Relaxed crystal structures

SrCo2F6 (P-31m), relaxed in HSE06:
{"group": "P-31m", "cell": {"a": 5.391, "c": 5.177}, "sites": [["Sr", "1a", 0, 0, 0], ["Co", "2d", "1/3", "2/3", 0.5], ["F", "6k", 0.3585, 0, 0.2887]]}

PbCoMnF6 (P312), relaxed in HSE06:
{"group": "P312", "cell": {"a": 5.508, "c": 5.232}, "sites": [["Pb", "1a", 0, 0, 0], ["Co", "1d", "1/3", "2/3", 0.5], ["Mn", "1f", "2/3", "1/3", 0.5], ["F", "6l", 0.3553, -0.0094, 0.2879]]}

ZnCo2F6 (P42/mnm), relaxed in HSE06:
{"group": "P4_2/mnm", "cell": {"a": 4.72, "c": 9.53}, "sites": [["Zn", "2a", 0, 0, 0], ["Co", "4e", 0, 0, 0.3334], ["F", "4f", 0.3043, 0.3043, 0], ["F", "8j", 0.3041, 0.3041, 0.3339]]}

BaCo2F6 (Fm-3m), relaxed in HSE06:
{"group": "Fm-3m", "cell": {"a": 8.119}, "sites": [["Ba", "4a", 0, 0, 0], ["Co", "8c", 0.25, 0.25, 0.25], ["F", "24d", 0, 0.25, 0.25]]}

PbCoMnF6 (R3), relaxed in HSE06:
{"group": "R3", "cell": {"a": 5.764, "c": 14.481}, "sites": [["Pb", "3a", 0, 0, 0.27], ["Co", "3a", 0, 0, -0.0086], ["Mn", "3a", 0, 0, 0.4958], ["F", "9b", 0.4386, 0.0034, 0.2433], ["F", "9b", 0.5527, 0.0174, 0.729]]}

SrCo2F6 (Cm), relaxed in r2SCAN:
{"group": "Cm", "cell": {"a": 7.884, "b": 7.84, "c": 5.634, "beta": 134.21}, "sites": [["Sr", "2a", 0, 0, 0], ["Co", "4b", 0.0112, 0.2504, 0.4959], ["F", "2a", 0.0754, 0, 0.5155], ["F", "2a", 0.4325, 0, 0.4436], ["F", "4b", 0.263, 0.2745, 0.9957], ["F", "4b", 0.2721, 0.3015, 0.5162]]}

Pb2Co3VF12 (R3), relaxed in HSE06:
{"group": "R3", "cell": {"a": 11.453, "c": 14.089}, "sites": [["Pb", "3a", 0, 0, 0.27], ["Pb", "9b", 0.4958, -0.0028, 0.2754], ["V", "3a", 0, 0, 0.0002], ["V", "3a", 0, 0, 0.5014], ["Co", "9b", 0.5004, -0.0007, 0.0006], ["Co", "9b", 0.5, -0.0009, 0.5033], ["F", "9b", 0.7828, 0.0017, 0.251], ["F", "9b", 0.2802, 0.0014, 0.252], ["F", "9b", 0.782, 0.5028, 0.251], ["F", "9b", 0.2794, 0.4994, 0.2525], ["F", "9b", 0.7225, 0.9898, 0.7405], ["F", "9b", 0.2229, 0.992, 0.7416], ["F", "9b", 0.7229, 0.4925, 0.7403], ["F", "9b", 0.2218, 0.4891, 0.743]]}

RaCo2F6 (Fm-3m), relaxed in HSE06:
{"group": "Fm-3m", "cell": {"a": 8.188}, "sites": [["Ra", "4a", 0, 0, 0], ["Co", "8c", 0.25, 0.25, 0.25], ["F", "24d", 0, 0.25, 0.25]]}

BaPbCo2Fe2F12 (Cc), relaxed in HSE06:
{"group": "Cc", "cell": {"a": 11.79, "b": 11.601, "c": 9.977, "beta": 126.34}, "sites": [["Ba", "4a", -0.0019, 0.8765, -0.0005], ["Pb", "4a", 0.4637, 0.8753, 0.938], ["Co", "4a", 0.3744, 0.8722, 0.2472], ["Co", "4a", 0.8699, 0.8776, 0.2457], ["Fe", "4a", 0.1181, 0.1287, 0.2473], ["Fe", "4a", 0.6256, 0.1218, 0.2475], ["F", "4a", 0.2506, 0.8798, -0.0045], ["F", "4a", 0.7603, 0.8699, -0.0045], ["F", "4a", -0.0007, 0.1212, 0.0027], ["F", "4a", 0.4908, 0.1288, 0.003], ["F", "4a", 0.2608, 0.0088, 0.2504], ["F", "4a", 0.7621, 0.0069, 0.2523], ["F", "4a", 0.2386, 0.7583, 0.2364], ["F", "4a", 0.765, 0.7455, 0.2643], ["F", "4a", -0.0072, 0.741, 0.2622], ["F", "4a", 0.4933, 0.7425, 0.2646], ["F", "4a", 0.0013, -0.0067, 0.2496], ["F", "4a", 0.5023, 0.0045, 0.2758]]}

CoMnSnF6 (R3), relaxed in HSE06:
{"group": "R3", "cell": {"a": 5.78, "c": 14.542}, "sites": [["Sn", "3a", 0, 0, 0.28], ["Co", "3a", 0, 0, -0.0118], ["Mn", "3a", 0, 0, 0.5001], ["F", "9b", 0.4434, 0.0025, 0.2442], ["F", "9b", 0.5569, 0.0303, 0.7229]]}

BaPb3Co5Mn3F24 (P1), relaxed in HSE06:
{"group": "P1", "cell": {"a": 8.157, "b": 8.177, "c": 8.244, "alpha": 89, "beta": 89.87, "gamma": 89.87}, "sites": [["Ba", "1a", 0, 0, 0], ["Pb", "1a", 0.4898, 0.9616, 0.473], ["Pb", "1a", 0.4916, 0.4718, 0.9708], ["Pb", "1a", 0.964, 0.5096, 0.5255], ["Co", "1a", 0.2601, 0.2498, 0.2577], ["Co", "1a", 0.2618, 0.7474, 0.7593], ["Co", "1a", 0.7577, 0.755, 0.7613], ["Co", "1a", 0.7596, 0.7495, 0.253], ["Co", "1a", 0.7611, 0.246, 0.7535], ["Mn", "1a", 0.2536, 0.7291, 0.2559], ["Mn", "1a", 0.2622, 0.2421, 0.7406], ["Mn", "1a", 0.7616, 0.2539, 0.2549], ["F", "1a", 0.0064, 0.7854, 0.2389], ["F", "1a", 0.0107, 0.2617, 0.7461], ["F", "1a", 0.0108, 0.7369, 0.7666], ["F", "1a", 0.0171, 0.2023, 0.2443], ["F", "1a", 0.2065, 0.486, 0.3073], ["F", "1a", 0.2434, 0.9925, 0.791], ["F", "1a", 0.2615, 0.7844, 0.5118], ["F", "1a", 0.2667, 0.2834, 0.0063], ["F", "1a", 0.2797, 0.7043, 0.0061], ["F", "1a", 0.2903, 0.5005, 0.7457], ["F", "1a", 0.2981, 0.1998, 0.4975], ["F", "1a", 0.3034, 0.9959, 0.2445], ["F", "1a", 0.5076, 0.3015, 0.2298], ["F", "1a", 0.512, 0.765, 0.738], ["F", "1a", 0.5135, 0.7326, 0.2907], ["F", "1a", 0.5165, 0.2551, 0.7796], ["F", "1a", 0.7222, 0.9984, 0.2653], ["F", "1a", 0.7521, 0.5027, 0.7516], ["F", "1a", 0.7543, 0.7614, 0.0083], ["F", "1a", 0.7701, 0.2464, 0.0008], ["F", "1a", 0.7757, 0.2766, 0.5095], ["F", "1a", 0.779, 0.001, 0.7595], ["F", "1a", 0.7792, 0.7379, 0.5093], ["F", "1a", 0.8106, 0.5077, 0.2751]]}
